Relaxed structures: I-4 ZnGa2S4(100) on R-3m CdCN2(01-12)

1 cell of ZnGa2S4(100) on 3 of CdCN2(01-12), with [010] along [01-1-1]; the film is strained by +2.5% and −0.1% in the plane and −1.2% along its normal. The learned potential PET-MAD placed the film on the substrate, for up to three pairs of terminations. DFT then relaxed up to 6 Å on each side of the interface, with the rest of the substrate held and the rest of the film rigid, and the same atoms of each slab alone.

The interface (21 C, 21 Cd, 14 Ga, 42 N, 28 S and 7 Zn atoms), relaxed in r2SCAN+rVV10:
133
Lattice="0 5.2726 0 -10.5986 0 0 0 0 51.84" pbc="T T F"
N -8.829 1.879 6.683
N -5.296 1.879 6.683
N -1.763 1.879 6.683
C -8.829 0.704 6.996
C -5.296 0.704 6.996
C -1.764 0.704 6.996
Cd -10.595 3.27 7.082
Cd -7.062 3.27 7.082
Cd -3.53 3.27 7.082
N -8.83 4.783 7.333
N -5.297 4.783 7.333
N -1.764 4.783 7.333
N -7.067 3.132 9.434
N -3.534 3.132 9.434
N -0.001 3.132 9.434
C -7.066 1.978 9.842
C -3.533 1.978 9.842
C 0 1.978 9.842
Cd -8.833 4.621 9.771
Cd -5.3 4.621 9.771
Cd -1.768 4.621 9.771
N -7.065 0.822 10.249
N -3.532 0.822 10.249
N 0.001 0.822 10.249
N -8.832 4.309 12.132
N -5.299 4.309 12.132
N -1.766 4.309 12.132
Cd -7.066 0.538 12.608
Cd -3.533 0.538 12.608
Cd 0 0.538 12.608
C -8.832 3.175 12.608
C -5.299 3.175 12.608
C -1.766 3.175 12.608
N -8.832 2.04 13.084
N -5.299 2.04 13.084
N -1.766 2.04 13.084
N -7.066 0.22 14.953
N -3.533 0.22 14.953
N 0 0.22 14.953
Cd -8.832 1.722 15.429
Cd -5.299 1.722 15.429
Cd -1.766 1.722 15.429
C -7.066 4.358 15.429
C -3.533 4.358 15.429
C 0 4.358 15.429
N -7.066 3.224 15.905
N -3.533 3.224 15.905
N 0 3.224 15.905
N -8.832 1.403 17.775
N -5.299 1.403 17.775
N -1.766 1.403 17.775
C -8.832 0.269 18.251
C -5.299 0.269 18.251
C -1.766 0.269 18.251
Cd -7.066 2.905 18.251
Cd -3.533 2.905 18.251
Cd 0 2.905 18.251
N -8.832 4.407 18.726
N -5.299 4.407 18.726
N -1.766 4.407 18.726
N -7.062 2.622 20.61
N -3.54 2.619 20.608
N 0 2.6 20.609
C -7.088 1.469 21.033
C -3.51 1.464 21.017
C -0.008 1.454 21.047
Cd -8.836 4.086 21.081
Cd -5.308 4.132 21.064
Cd -1.761 4.072 21.076
N -3.484 0.309 21.43
N -7.111 0.32 21.459
N -0.015 0.309 21.488
N -1.758 3.825 23.533
N -8.86 3.883 23.503
N -5.286 3.964 23.458
C -5.288 2.747 23.706
Cd -7.089 0.149 23.811
Cd -3.52 0.132 23.755
Cd -0.003 0.126 23.8
N -5.292 1.56 23.94
C -8.868 2.712 23.913
C -1.765 2.655 23.934
N -1.771 1.495 24.33
N -8.872 1.558 24.31
S -6.831 5.153 26.595
S -3.987 2.722 26.653
Ga -5.429 3.988 27.802
Zn -7.661 1.096 28.218
Ga -3.134 1.665 28.323
S -1.322 2.669 29.223
S -9.424 5.26 29.272
S -6.621 2.712 29.398
S -4.13 5.27 29.357
Ga -0.068 1.344 30.622
Ga -8.061 3.973 30.612
Zn -2.666 4.012 30.639
S -6.674 0.042 31.865
S -4.092 2.63 31.9
S -9.424 2.724 31.95
S -1.33 0.035 32.005
Zn -8.026 1.354 33.23
Ga -2.74 1.362 33.225
Ga -5.384 3.996 33.22
S -4.106 0.085 34.544
S -1.355 2.694 34.466
S -9.417 5.254 34.507
S -6.657 2.671 34.586
Ga -0.084 1.36 35.827
Ga -8.04 3.998 35.832
Zn -2.727 3.99 35.837
S -6.655 0.058 37.073
S -4.118 2.617 37.113
S -1.358 0.035 37.192
S -9.406 2.721 37.15
Zn -8.026 1.354 38.444
Ga -2.74 1.362 38.439
Ga -5.384 3.996 38.434
S -1.335 2.686 39.665
S -9.425 5.269 39.727
S -4.093 0.087 39.757
S -6.672 2.674 39.795
Ga -8.05 4.021 41.047
Zn -2.679 3.978 41.02
Ga -0.068 1.381 41.054
S -4.148 2.733 42.309
S -6.622 5.261 42.294
S -1.344 0.051 42.438
S -9.405 2.737 42.395
Ga -3.174 1.039 43.32
Zn -7.614 1.673 43.433
Ga -5.452 3.97 43.891
S -4.006 0.01 45.022
S -6.761 2.743 45.134

The strained slab of I-4 ZnGa2S4(100) alone (14 Ga, 28 S and 7 Zn atoms), relaxed in r2SCAN+rVV10:
49
Lattice="0 5.2726 0 -10.5986 0 0 0 0 32" pbc="T T F"
S -6.771 5.251 6.691
S -4.01 2.713 6.814
Ga -5.462 4.024 7.927
Zn -7.61 1.056 8.4
Ga -3.187 1.671 8.513
S -1.349 2.662 9.389
S -9.415 5.261 9.436
S -6.624 2.737 9.542
S -4.149 5.253 9.525
Ga -0.076 1.341 10.78
Ga -8.063 3.968 10.78
Zn -2.676 4.013 10.813
S -6.682 0.043 12.033
S -4.102 2.628 12.068
S -9.432 2.72 12.109
S -1.336 0.035 12.17
Zn -8.035 1.353 13.398
Ga -2.749 1.361 13.393
Ga -5.393 3.995 13.388
S -1.364 2.693 14.634
S -4.115 0.084 14.711
S -9.426 5.253 14.675
S -6.666 2.67 14.754
Ga -0.093 1.359 15.995
Ga -8.049 3.997 16
Zn -2.736 3.989 16.005
S -6.664 0.057 17.241
S -4.127 2.616 17.281
S -9.415 2.72 17.318
S -1.367 0.034 17.36
Zn -8.035 1.353 18.611
Ga -2.749 1.361 18.607
Ga -5.393 3.995 18.602
S -1.344 2.685 19.833
S -4.102 0.086 19.925
S -9.434 5.268 19.895
S -6.681 2.673 19.963
Ga -0.077 1.38 21.222
Ga -8.059 4.02 21.215
Zn -2.688 3.977 21.188
S -4.157 2.732 22.477
S -6.631 5.26 22.462
S -1.353 0.05 22.606
S -9.414 2.736 22.563
Ga -3.183 1.038 23.488
Zn -7.623 1.671 23.601
Ga -5.461 3.969 24.058
S -4.015 0.009 25.19
S -6.77 2.742 25.302
